Relaxed surfaces of Y2Cu15 (R-3m)

Miller indices refer to the conventional cell with roughly a = 5.0 Å, c = 32.3 Å. A slab's termination, or an adsorbate's site, needn't be the most stable one. Unless it was free, the lattice is the bulk crystal's, which may come from another functional.

A (0001) slab (15 Cu and 2 Y atoms), relaxed in RPBE:
17
Lattice="5.0919 0 0 -2.5459 4.4097 0 0 0 25.0318" pbc="T T F"
Cu 0 0 7.633
Cu 2.546 0 8.374
Cu -1.273 2.205 8.374
Cu 1.273 2.205 8.374
Y 0 0 10.399
Cu 2.546 1.47 10.458
Cu 0 2.94 10.457
Cu 2.546 0 12.516
Cu -1.273 2.205 12.516
Cu 1.273 2.205 12.516
Y 0 0 14.633
Cu 2.546 1.47 14.574
Cu 0 2.94 14.574
Cu 2.546 0 16.658
Cu -1.273 2.205 16.658
Cu 1.273 2.205 16.658
Cu 0 0 17.399

A (0001) slab with H added as an adsorbate (45 Cu, 1 H and 6 Y atoms), relaxed in RPBE with the first 30 atoms held:
52
Lattice="0 8.8194 0 -7.6378 4.4097 0 0 0 25.0318" pbc="T T F"
Cu 0 0 6.383
Cu -2.546 4.41 6.383
Cu -5.092 8.819 6.383
Cu -3.819 2.205 7.124
Cu -1.273 2.205 7.124
Cu -5.092 4.41 7.124
Cu 0 4.41 7.124
Cu -6.365 6.615 7.124
Cu -3.819 6.615 7.124
Cu -1.273 6.615 7.124
Cu -2.546 8.819 7.124
Cu -6.365 11.024 7.124
Y 0 0 9.149
Y -2.546 4.41 9.149
Y -5.092 8.819 9.149
Cu -2.546 1.47 9.207
Cu -5.092 2.94 9.207
Cu 0 2.94 9.207
Cu -5.092 5.88 9.207
Cu 0 5.88 9.207
Cu -2.546 7.35 9.207
Cu -3.819 2.205 11.266
Cu -1.273 2.205 11.266
Cu -5.092 4.41 11.266
Cu 0 4.41 11.266
Cu -6.365 6.615 11.266
Cu -3.819 6.615 11.266
Cu -1.273 6.615 11.266
Cu -2.546 8.819 11.266
Cu -6.365 11.024 11.266
Cu -5.087 2.946 13.318
Y -7.621 4.42 13.309
Y -2.534 4.413 13.343
Cu -5.085 5.883 13.317
Cu -0.029 5.903 13.338
Cu -7.63 7.351 13.318
Cu -2.54 7.353 13.326
Y -5.083 8.828 13.343
Cu -2.54 10.253 13.338
Cu -1.286 2.236 15.385
Cu -5.123 4.403 15.404
Cu -0.008 4.412 15.392
Cu -6.386 6.591 15.404
Cu -3.84 6.603 15.385
Cu -6.345 10.997 15.385
Cu -3.82 11.016 15.392
Cu -1.28 6.616 15.473
Cu -2.548 8.813 15.473
Cu -7.622 4.419 16.135
Cu -2.569 4.402 16.115
Cu -5.11 8.804 16.115
H -1.43 7.994 16.571

A (0001) slab with H added as an adsorbate (45 Cu, 1 H and 6 Y atoms), relaxed in RPBE with the first 30 atoms held:
52
Lattice="0 8.8194 0 -7.6378 4.4097 0 0 0 25.0318" pbc="T T F"
Cu 0 0 6.383
Cu -2.546 4.41 6.383
Cu -5.092 8.819 6.383
Cu -3.819 2.205 7.124
Cu -1.273 2.205 7.124
Cu -5.092 4.41 7.124
Cu 0 4.41 7.124
Cu -6.365 6.615 7.124
Cu -3.819 6.615 7.124
Cu -1.273 6.615 7.124
Cu -2.546 8.819 7.124
Cu -6.365 11.024 7.124
Y 0 0 9.149
Y -2.546 4.41 9.149
Y -5.092 8.819 9.149
Cu -2.546 1.47 9.207
Cu -5.092 2.94 9.207
Cu 0 2.94 9.207
Cu -5.092 5.88 9.207
Cu 0 5.88 9.207
Cu -2.546 7.35 9.207
Cu -3.819 2.205 11.266
Cu -1.273 2.205 11.266
Cu -5.092 4.41 11.266
Cu 0 4.41 11.266
Cu -6.365 6.615 11.266
Cu -3.819 6.615 11.266
Cu -1.273 6.615 11.266
Cu -2.546 8.819 11.266
Cu -6.365 11.024 11.266
Cu -2.546 1.47 13.317
Cu -5.041 2.91 13.339
Cu -0.051 2.91 13.339
Y -7.619 4.399 13.331
Y -2.546 4.431 13.331
Cu -5.092 5.88 13.312
Cu 0 5.88 13.312
Cu -2.546 7.408 13.339
Y -5.111 8.809 13.331
Cu -5.082 4.409 15.386
Cu -0.01 4.409 15.386
Cu -6.371 6.606 15.386
Cu -3.823 6.624 15.386
Cu -1.268 6.624 15.386
Cu -6.359 11.016 15.386
Cu -3.817 2.204 15.48
Cu -1.275 2.204 15.48
Cu -2.546 8.822 15.48
Cu -7.596 4.385 16.117
Cu -2.546 4.458 16.117
Cu -5.134 8.795 16.117
H -2.546 1.47 16.428

A (0001) slab with H added as an adsorbate (45 Cu, 1 H and 6 Y atoms), relaxed in RPBE with the first 30 atoms held:
52
Lattice="0 8.8194 0 -7.6378 4.4097 0 0 0 25.0318" pbc="T T F"
Cu 0 0 6.383
Cu -2.546 4.41 6.383
Cu -5.092 8.819 6.383
Cu -3.819 2.205 7.124
Cu -1.273 2.205 7.124
Cu -5.092 4.41 7.124
Cu 0 4.41 7.124
Cu -6.365 6.615 7.124
Cu -3.819 6.615 7.124
Cu -1.273 6.615 7.124
Cu -2.546 8.819 7.124
Cu -6.365 11.024 7.124
Y 0 0 9.149
Y -2.546 4.41 9.149
Y -5.092 8.819 9.149
Cu -2.546 1.47 9.207
Cu -5.092 2.94 9.207
Cu 0 2.94 9.207
Cu -5.092 5.88 9.207
Cu 0 5.88 9.207
Cu -2.546 7.35 9.207
Cu -3.819 2.205 11.266
Cu -1.273 2.205 11.266
Cu -5.092 4.41 11.266
Cu 0 4.41 11.266
Cu -6.365 6.615 11.266
Cu -3.819 6.615 11.266
Cu -1.273 6.615 11.266
Cu -2.546 8.819 11.266
Cu -6.365 11.024 11.266
Cu -2.538 1.469 13.327
Cu -5.096 2.946 13.327
Cu -5.117 5.892 13.334
Cu -0.004 5.878 13.316
Cu -7.614 7.334 13.334
Cu -2.545 7.345 13.316
Y -5.1 8.806 13.337
Y -0.007 8.807 13.311
Y -2.553 4.398 13.35
Cu -3.818 2.207 15.402
Cu -1.293 2.244 15.403
Cu -5.048 4.413 15.403
Cu -3.807 6.628 15.386
Cu -1.244 6.665 15.404
Cu -7.632 8.837 15.386
Cu -2.543 8.828 15.392
Cu -6.359 11.031 15.392
Cu -6.373 6.601 15.484
Cu -2.527 4.443 16.12
Cu -5.083 8.834 16.107
Cu -0.001 8.818 16.16
H -6.879 5.724 16.815

A (0001) slab with H added as an adsorbate (45 Cu, 1 H and 6 Y atoms), relaxed in RPBE with the first 30 atoms held:
52
Lattice="0 8.8194 0 -7.6378 4.4097 0 0 0 25.0318" pbc="T T F"
Cu 0 0 6.383
Cu -2.546 4.41 6.383
Cu -5.092 8.819 6.383
Cu -3.819 2.205 7.124
Cu -1.273 2.205 7.124
Cu -5.092 4.41 7.124
Cu 0 4.41 7.124
Cu -6.365 6.615 7.124
Cu -3.819 6.615 7.124
Cu -1.273 6.615 7.124
Cu -2.546 8.819 7.124
Cu -6.365 11.024 7.124
Y 0 0 9.149
Y -2.546 4.41 9.149
Y -5.092 8.819 9.149
Cu -2.546 1.47 9.207
Cu -5.092 2.94 9.207
Cu 0 2.94 9.207
Cu -5.092 5.88 9.207
Cu 0 5.88 9.207
Cu -2.546 7.35 9.207
Cu -3.819 2.205 11.266
Cu -1.273 2.205 11.266
Cu -5.092 4.41 11.266
Cu 0 4.41 11.266
Cu -6.365 6.615 11.266
Cu -3.819 6.615 11.266
Cu -1.273 6.615 11.266
Cu -2.546 8.819 11.266
Cu -6.365 11.024 11.266
Cu -2.543 1.472 13.325
Cu -5.092 2.943 13.325
Cu -5.131 5.902 13.339
Cu 0 5.876 13.325
Cu -7.599 7.327 13.339
Cu -2.549 7.348 13.325
Y -5.089 8.824 13.338
Y -0.003 8.815 13.338
Y -2.546 4.41 13.36
Cu -1.29 2.218 15.4
Cu -5.072 4.401 15.4
Cu -0.02 4.418 15.4
Cu -3.802 6.602 15.4
Cu -1.257 6.642 15.412
Cu -2.546 8.819 15.405
Cu -6.365 11.024 15.405
Cu -3.835 10.997 15.412
Cu -6.365 6.615 15.488
Cu -7.619 4.442 16.141
Cu -2.546 4.41 16.127
Cu -5.11 8.788 16.141
H -6.365 6.615 17.037

A (0001) slab with S added as an adsorbate (45 Cu, 1 S and 6 Y atoms), relaxed in RPBE with the first 30 atoms held:
52
Lattice="0 8.8194 0 -7.6378 4.4097 0 0 0 25.0318" pbc="T T F"
Cu 0 0 6.383
Cu -2.546 4.41 6.383
Cu -5.092 8.819 6.383
Cu -3.819 2.205 7.124
Cu -1.273 2.205 7.124
Cu -5.092 4.41 7.124
Cu 0 4.41 7.124
Cu -6.365 6.615 7.124
Cu -3.819 6.615 7.124
Cu -1.273 6.615 7.124
Cu -2.546 8.819 7.124
Cu -6.365 11.024 7.124
Y 0 0 9.149
Y -2.546 4.41 9.149
Y -5.092 8.819 9.149
Cu -2.546 1.47 9.207
Cu -5.092 2.94 9.207
Cu 0 2.94 9.207
Cu -5.092 5.88 9.207
Cu 0 5.88 9.207
Cu -2.546 7.35 9.207
Cu -3.819 2.205 11.266
Cu -1.273 2.205 11.266
Cu -5.092 4.41 11.266
Cu 0 4.41 11.266
Cu -6.365 6.615 11.266
Cu -3.819 6.615 11.266
Cu -1.273 6.615 11.266
Cu -2.546 8.819 11.266
Cu -6.365 11.024 11.266
Cu -5.096 2.963 13.31
Y -2.513 4.397 13.338
Cu -5.06 5.898 13.324
Cu -0.042 5.917 13.34
Cu -7.62 7.334 13.31
Y -5.086 8.855 13.338
Cu -2.534 10.234 13.34
Y -7.621 4.42 13.416
Cu -2.521 7.364 13.353
Cu -3.812 2.232 15.373
Cu -1.265 2.243 15.38
Cu -5.078 4.426 15.403
Cu -6.344 6.618 15.403
Cu -3.811 6.619 15.395
Cu -7.611 8.811 15.373
Cu -6.328 11.012 15.38
Cu -1.248 6.563 15.509
Cu -2.578 8.867 15.509
Cu -2.553 4.38 16.115
Cu -5.121 8.828 16.115
Cu -7.468 4.508 16.288
S -1.527 7.938 17.297

A (0001) slab with S added as an adsorbate (45 Cu, 1 S and 6 Y atoms), relaxed in RPBE with the first 30 atoms held:
52
Lattice="0 8.8194 0 -7.6378 4.4097 0 0 0 25.0318" pbc="T T F"
Cu 0 0 6.383
Cu -2.546 4.41 6.383
Cu -5.092 8.819 6.383
Cu -3.819 2.205 7.124
Cu -1.273 2.205 7.124
Cu -5.092 4.41 7.124
Cu 0 4.41 7.124
Cu -6.365 6.615 7.124
Cu -3.819 6.615 7.124
Cu -1.273 6.615 7.124
Cu -2.546 8.819 7.124
Cu -6.365 11.024 7.124
Y 0 0 9.149
Y -2.546 4.41 9.149
Y -5.092 8.819 9.149
Cu -2.546 1.47 9.207
Cu -5.092 2.94 9.207
Cu 0 2.94 9.207
Cu -5.092 5.88 9.207
Cu 0 5.88 9.207
Cu -2.546 7.35 9.207
Cu -3.819 2.205 11.266
Cu -1.273 2.205 11.266
Cu -5.092 4.41 11.266
Cu 0 4.41 11.266
Cu -6.365 6.615 11.266
Cu -3.819 6.615 11.266
Cu -1.273 6.615 11.266
Cu -2.546 8.819 11.266
Cu -6.365 11.024 11.266
Cu -5.03 2.904 13.342
Cu -0.062 2.904 13.342
Y -7.62 4.399 13.348
Y -2.546 4.43 13.348
Cu -5.092 5.88 13.304
Cu 0 5.88 13.304
Cu -2.546 7.421 13.342
Y -5.11 8.809 13.348
Cu -2.546 1.47 13.351
Cu -5.138 4.424 15.386
Cu -6.329 6.647 15.386
Cu -3.808 6.567 15.386
Cu -1.284 6.567 15.386
Cu -7.591 8.834 15.386
Cu -6.401 11.057 15.386
Cu -3.871 2.235 15.478
Cu -1.221 2.235 15.478
Cu -2.546 8.759 15.478
Cu -7.617 4.398 16.15
Cu -2.546 4.433 16.15
Cu -5.112 8.808 16.15
S -2.546 1.47 17.17
